Relaxed surfaces of InZnSnN3 (Cc)

Miller indices refer to the conventional cell with roughly a = 10.3 Å, b = 5.9 Å, c = 5.5 Å, beta = 90.1°. A slab's termination, or an adsorbate's site, needn't be the most stable one. Unless it was free, the lattice is the bulk crystal's, which may come from another functional.

A (100) slab (4 In, 12 N, 4 Sn and 4 Zn atoms), relaxed in r2SCAN+rVV10 with the first 8 atoms held:
24
Lattice="5.5375 0 0 0 5.9142 0 0 0 22.9685" pbc="T T F"
N 2.166 1.046 10.613
N 4.935 4.868 10.613
In 0.002 1.023 10.651
In 2.771 4.891 10.651
Zn 2.787 2.008 12.318
Zn 0.018 3.906 12.318
N 4.813 2.029 12.377
N 2.045 3.885 12.377
N 1.967 0.932 7.24
N 4.736 4.982 7.24
Zn 0.094 0.737 7.424
Zn 2.863 5.178 7.424
Sn 2.732 1.946 8.782
Sn 5.501 3.968 8.782
N 4.82 2.006 8.852
N 2.051 3.908 8.852
N 2.062 0.929 14.037
Sn 5.517 1.035 14.001
Sn 2.748 4.88 14.001
N 4.831 4.985 14.037
In 2.864 2.037 15.67
In 0.095 3.877 15.67
N 4.946 1.892 15.814
N 2.177 4.022 15.814

A (010) slab (8 In, 24 N, 8 Sn and 8 Zn atoms), relaxed in r2SCAN+rVV10:
48
Lattice="5.5375 0 0 -0.005 10.2954 0 0 0 24.3124" pbc="T T F"
N 4.782 6.916 7.191
N 4.943 0.02 7.293
N 4.865 3.348 7.256
In 2.905 0.049 7.483
Sn 2.913 3.4 7.471
Zn 2.924 6.853 7.567
In 5.517 5.182 8.078
Sn 5.49 8.551 8.104
Zn 5.518 1.702 8.163
N 2.122 5.154 8.165
N 1.987 1.774 8.25
N 2.044 8.522 8.258
N 4.79 1.765 10.128
Zn 2.777 1.715 10.205
N 4.923 5.158 10.233
N 4.834 8.517 10.153
In 2.768 5.193 10.277
Sn 2.755 8.538 10.265
N 2.142 0.012 11.107
In 5.513 0.04 11.114
Sn 5.5 3.395 11.106
N 2.054 3.367 11.211
N 2.015 6.919 11.238
Zn 5.525 6.86 11.173
N 4.823 3.367 13.101
Zn 2.756 6.86 13.139
N 4.783 6.919 13.074
In 2.744 0.04 13.198
N 4.91 0.012 13.206
Sn 2.731 3.395 13.206
In -0.001 5.193 14.035
Sn 5.524 8.538 14.047
Zn 0.008 1.715 14.107
N 2.154 5.158 14.079
N 2.021 1.765 14.184
N 2.066 8.517 14.16
Zn 2.749 1.702 16.149
N 4.755 1.774 16.062
N 4.891 5.154 16.147
N 4.813 8.522 16.054
In 2.748 5.182 16.235
Sn 2.722 8.551 16.208
Zn 0.155 6.853 16.745
In 0.136 0.049 16.829
Sn 0.145 3.4 16.841
N 2.175 0.02 17.02
N 2.096 3.348 17.057
N 2.013 6.916 17.121

A (110) slab (4 In, 12 N, 4 Sn and 4 Zn atoms), relaxed in r2SCAN+rVV10 with the first 8 atoms held:
24
Lattice="5.5375 0 0 -0.0025 5.9366 0 0 0 23.0133" pbc="T T F"
N 4.845 2.453 10.574
Zn 0.018 0.484 10.667
N 2.045 0.524 10.715
Sn 2.758 2.43 10.654
In 0 3.538 12.337
N 2.164 3.517 12.298
Zn 2.784 5.474 12.313
N 4.811 5.536 12.324
N 2.161 0.502 7.122
N 4.758 2.56 7.214
In 0.13 0.69 7.313
Zn 2.888 2.24 7.45
Sn 5.508 3.483 8.843
In 2.755 5.465 8.888
N 2.057 3.404 8.95
N 4.914 5.439 8.983
Sn 5.504 0.493 14.033
N 2.057 0.458 14.114
In 2.763 2.497 14.101
N 4.912 2.455 14.134
Zn 0.136 3.62 15.525
Sn 2.846 5.259 15.649
N 4.839 5.387 15.692
N 2.011 3.466 15.867

A (001) slab (4 In, 12 N, 4 Sn and 4 Zn atoms), relaxed in r2SCAN+rVV10 with the first 12 atoms held:
24
Lattice="5.9142 0 0 -2.9571 5.1477 0 0 0 23.3882" pbc="T T F"
N -0.928 3.381 9.939
N 2.011 1.779 9.971
N 1.911 5.145 10.059
Sn 3.984 1.76 10.653
Zn 0.949 3.441 10.681
In -1.934 5.108 10.664
N 3.903 1.781 12.74
N 0.928 3.383 12.707
N -1.911 5.147 12.828
Sn 1.93 1.761 13.421
Zn -0.949 3.442 13.449
In 1.934 5.109 13.433
N 0.903 3.394 7.348
N 3.955 1.823 7.48
N -1.882 5.108 7.552
Sn 1.963 1.753 7.837
In 1.955 5.136 7.796
Zn -0.961 3.433 7.874
N 1.998 1.743 15.533
N -0.991 3.258 15.563
N 1.854 5.125 15.639
Zn 0.922 3.405 15.842
In -1.976 5.053 15.905
Sn 3.911 1.686 16.627

A (310) slab (8 In, 24 N, 8 Sn and 8 Zn atoms), relaxed in r2SCAN+rVV10 with the first 24 atoms held:
48
Lattice="5.5375 0 0 -0.0025 10.2566 0 0 0 24.3461" pbc="T T F"
Sn 5.529 2.564 10.138
N 2.079 2.485 10.162
In 0.002 6.022 10.213
N 2.166 6.023 10.169
Zn 0.018 9.353 10.207
N 2.045 9.364 10.269
N 4.848 0.848 11.111
Sn 2.76 0.788 11.169
N 4.935 4.214 11.218
In 2.771 4.253 11.24
Zn 2.787 7.711 11.16
N 4.813 7.759 11.201
N 2.166 0.908 13.137
N 2.077 7.626 13.13
Sn 5.527 7.706 13.107
In 0.002 0.907 13.181
Zn 0.018 4.238 13.176
N 2.045 4.249 13.237
Zn 2.787 2.595 14.129
Sn 2.758 5.93 14.137
N 4.845 5.99 14.079
N 4.813 2.643 14.169
In 2.769 9.394 14.208
N 4.932 9.355 14.187
N 2.213 0.903 7.114
In 0.192 0.959 7.337
N 2.016 4.217 7.256
N 2.073 7.624 7.299
Sn 0.092 7.689 7.387
Zn 0.16 4.221 7.546
Zn 2.771 2.575 7.983
Sn 2.712 5.842 8.141
N 4.805 5.966 8.104
N 4.772 2.626 8.214
N 4.898 9.385 8.191
In 2.739 9.472 8.202
Sn 5.487 2.589 16.118
N 2.106 6.054 16.123
N 2.04 2.507 16.177
N 1.969 9.389 16.235
In 5.491 6.129 16.272
Zn 5.503 9.32 16.267
Zn 2.924 7.749 16.829
Sn 2.872 0.776 16.952
N 4.848 0.846 16.982
In 2.887 4.305 16.972
N 4.937 4.248 17.155
N 4.753 7.813 17.183
